Relaxed structures: Pbca HfO2(001) on P43212 ZnP2(001)

1 cell of HfO2(001) on 2 of ZnP2(001), with [100] along [100]; the film is strained by +1.1% and +0.0% in the plane and −0.3% along its normal. The learned potential PET-MAD placed the film on the substrate, for up to three pairs of terminations. DFT then relaxed up to 6 Å on each side of the interface, with the rest of the substrate held and the rest of the film rigid, and the same atoms of each slab alone.

The interface (28 Hf, 56 O, 32 P and 16 Zn atoms), relaxed in r2SCAN+rVV10:
132
Lattice="5.0366 0 0 0 10.0732 0 0 0 50.4" pbc="T T F"
P 3.63 1.012 7.22
P 3.63 6.048 7.22
Zn 2.032 4.403 7.627
Zn 2.032 9.44 7.627
P 0.034 0.035 8.615
P 2.632 2.392 8.569
P 0.034 5.072 8.615
P 2.632 7.429 8.569
P 0.971 1.59 9.813
P 0.971 6.626 9.813
Zn 4.339 3.268 9.959
Zn 4.339 8.305 9.959
Zn 1.743 0.681 11.812
Zn 1.743 5.718 11.812
P 3.431 4.037 11.966
P 3.431 9.074 11.966
P 2.56 2.422 13.195
P 4.995 4.94 13.16
P 2.56 7.459 13.195
P 4.995 9.977 13.16
P 4.124 1.519 14.389
P 4.124 6.556 14.389
Zn 0.775 3.2 14.543
Zn 0.775 8.236 14.543
Zn 3.2 0.775 16.404
Zn 3.2 5.811 16.404
P 1.519 4.124 16.558
P 1.519 9.161 16.558
P 2.422 2.56 17.752
P 4.94 4.995 17.786
P 2.422 7.597 17.752
P 4.94 10.032 17.786
P 4.043 3.431 18.977
P 4.038 8.466 18.997
Zn 0.674 1.739 19.118
Zn 0.69 6.776 19.155
Zn 3.303 4.395 20.959
Zn 3.278 9.363 21.033
P 1.55 0.96 21.122
P 1.605 6.044 21.2
P 2.442 2.64 22.232
P 5.034 0.141 22.398
P 0.052 5.064 22.379
P 2.467 7.645 22.477
P 1.001 3.456 23.592
Zn 4.406 6.936 23.615
P 0.935 8.667 23.6
Zn 4.092 1.935 23.688
O 2.895 1.698 25.317
O 0.138 6.61 25.434
O 3.161 8.857 25.871
O 4.691 3.852 25.96
Hf 1.452 2.987 26.262
Hf 1.386 8.029 26.307
Hf 3.764 0.48 26.672
Hf 4.098 5.532 26.742
O 2.141 4.679 27.019
O 0.677 9.747 26.998
O 0.126 1.953 27.745
O 2.614 1.967 27.801
O 2.694 6.98 27.757
O 0.207 7.038 27.859
O 4.646 4.671 28.509
O 3.192 9.684 28.456
Hf 1.368 0.636 28.895
Hf 1.449 5.665 28.916
Hf 3.893 2.908 29.232
Hf 3.956 7.959 29.247
O 2.059 3.889 29.727
O 0.753 8.943 29.732
O 0.11 1.556 30.306
O 2.704 6.592 30.313
O 2.624 1.525 30.45
O 0.195 6.566 30.467
O 4.541 3.887 31.034
O 3.307 8.927 31.031
Hf 1.382 2.93 31.506
Hf 1.43 7.969 31.506
Hf 3.951 0.603 31.866
Hf 3.898 5.639 31.866
O 2.022 4.684 32.339
O 0.791 9.721 32.34
O 2.678 1.99 32.929
O 0.134 7.027 32.929
O 0.16 1.988 33.044
O 2.652 7.027 33.042
O 4.54 4.685 33.634
O 3.308 9.72 33.632
Hf 1.433 0.603 34.107
Hf 1.38 5.642 34.107
Hf 3.9 2.932 34.464
Hf 3.949 7.969 34.465
O 2.022 3.888 34.938
O 0.789 8.925 34.938
O 0.137 1.546 35.528
O 2.677 6.582 35.528
O 2.657 1.546 35.641
O 0.158 6.583 35.641
O 4.541 3.887 36.232
O 3.307 8.927 36.229
Hf 1.382 2.93 36.704
Hf 1.43 7.969 36.704
Hf 3.951 0.603 37.064
Hf 3.898 5.639 37.064
O 2.022 4.684 37.537
O 0.791 9.721 37.537
O 2.722 2.023 38.103
O 0.092 7.06 38.104
O 0.197 1.967 38.277
O 2.617 7.005 38.275
O 4.615 4.663 38.816
O 3.234 9.696 38.814
Hf 1.443 0.606 39.322
Hf 1.372 5.643 39.322
Hf 4.031 2.921 39.698
Hf 3.821 7.957 39.697
O 2.272 3.992 40.218
O 0.541 9.031 40.219
O 2.752 1.572 40.652
O 0.067 6.611 40.654
O 0.245 1.584 40.863
O 2.574 6.618 40.861
O 4.838 3.893 41.54
O 3.013 8.93 41.537
Hf 1.718 2.991 41.962
Hf 1.099 8.03 41.964
Hf 3.931 0.534 42.13
Hf 3.922 5.572 42.132
O 2.392 4.575 42.912
O 0.422 9.61 42.916
O 2.77 1.725 43.154
O 0.045 6.765 43.154

The strained slab of Pbca HfO2(001) alone (28 Hf and 56 O atoms), relaxed in r2SCAN+rVV10:
84
Lattice="5.0366 0 0 0 10.0732 0 0 0 32" pbc="T T F"
O 2.526 1.791 7.136
O 0.274 6.828 7.137
O 4.883 3.975 7.4
O 2.953 9.011 7.399
Hf 1.393 2.997 8.162
Hf 1.407 8.033 8.163
Hf 3.608 0.54 8.318
Hf 4.228 5.576 8.319
O 0.497 9.719 8.75
O 2.303 4.682 8.75
O 0.042 1.949 9.441
O 2.759 6.985 9.44
O 2.571 1.96 9.632
O 0.23 6.997 9.633
O 4.776 4.579 10.076
O 3.059 9.615 10.074
Hf 1.296 0.613 10.596
Hf 1.503 5.649 10.596
Hf 3.885 2.927 10.963
Hf 3.951 7.964 10.962
O 2.082 3.9 11.468
O 0.716 8.938 11.468
O 0.088 1.56 12.012
O 2.711 6.597 12.012
O 2.6 1.502 12.184
O 0.199 6.538 12.185
O 4.534 3.881 12.749
O 3.3 8.921 12.747
Hf 1.375 2.924 13.222
Hf 1.423 7.963 13.222
Hf 3.945 0.597 13.582
Hf 3.892 5.633 13.582
O 2.015 4.678 14.055
O 0.784 9.715 14.055
O 2.671 1.984 14.645
O 0.127 7.021 14.645
O 0.153 1.982 14.76
O 2.645 7.021 14.758
O 4.534 4.679 15.349
O 3.301 9.713 15.348
Hf 1.426 0.597 15.823
Hf 1.373 5.636 15.822
Hf 3.893 2.926 16.18
Hf 3.942 7.963 16.18
O 2.015 3.882 16.654
O 0.782 8.919 16.654
O 0.131 1.54 17.243
O 2.67 6.576 17.243
O 2.65 1.54 17.357
O 0.151 6.577 17.357
O 4.534 3.881 17.947
O 3.3 8.921 17.945
Hf 1.375 2.924 18.42
Hf 1.423 7.963 18.42
Hf 3.945 0.597 18.78
Hf 3.892 5.633 18.78
O 2.015 4.678 19.253
O 0.784 9.715 19.253
O 2.715 2.017 19.819
O 0.085 7.054 19.819
O 0.19 1.961 19.993
O 2.61 6.999 19.991
O 4.609 4.656 20.531
O 3.227 9.69 20.53
Hf 1.436 0.6 21.037
Hf 1.366 5.637 21.037
Hf 4.024 2.915 21.414
Hf 3.815 7.951 21.413
O 2.265 3.986 21.933
O 0.534 9.025 21.934
O 2.745 1.565 22.368
O 0.06 6.605 22.37
O 0.238 1.578 22.579
O 2.567 6.612 22.577
O 4.831 3.886 23.256
O 3.006 8.923 23.252
Hf 1.711 2.985 23.678
Hf 1.092 8.023 23.679
Hf 3.924 0.528 23.845
Hf 3.915 5.566 23.848
O 2.385 4.569 24.627
O 0.415 9.604 24.631
O 2.763 1.719 24.87
O 0.038 6.759 24.87
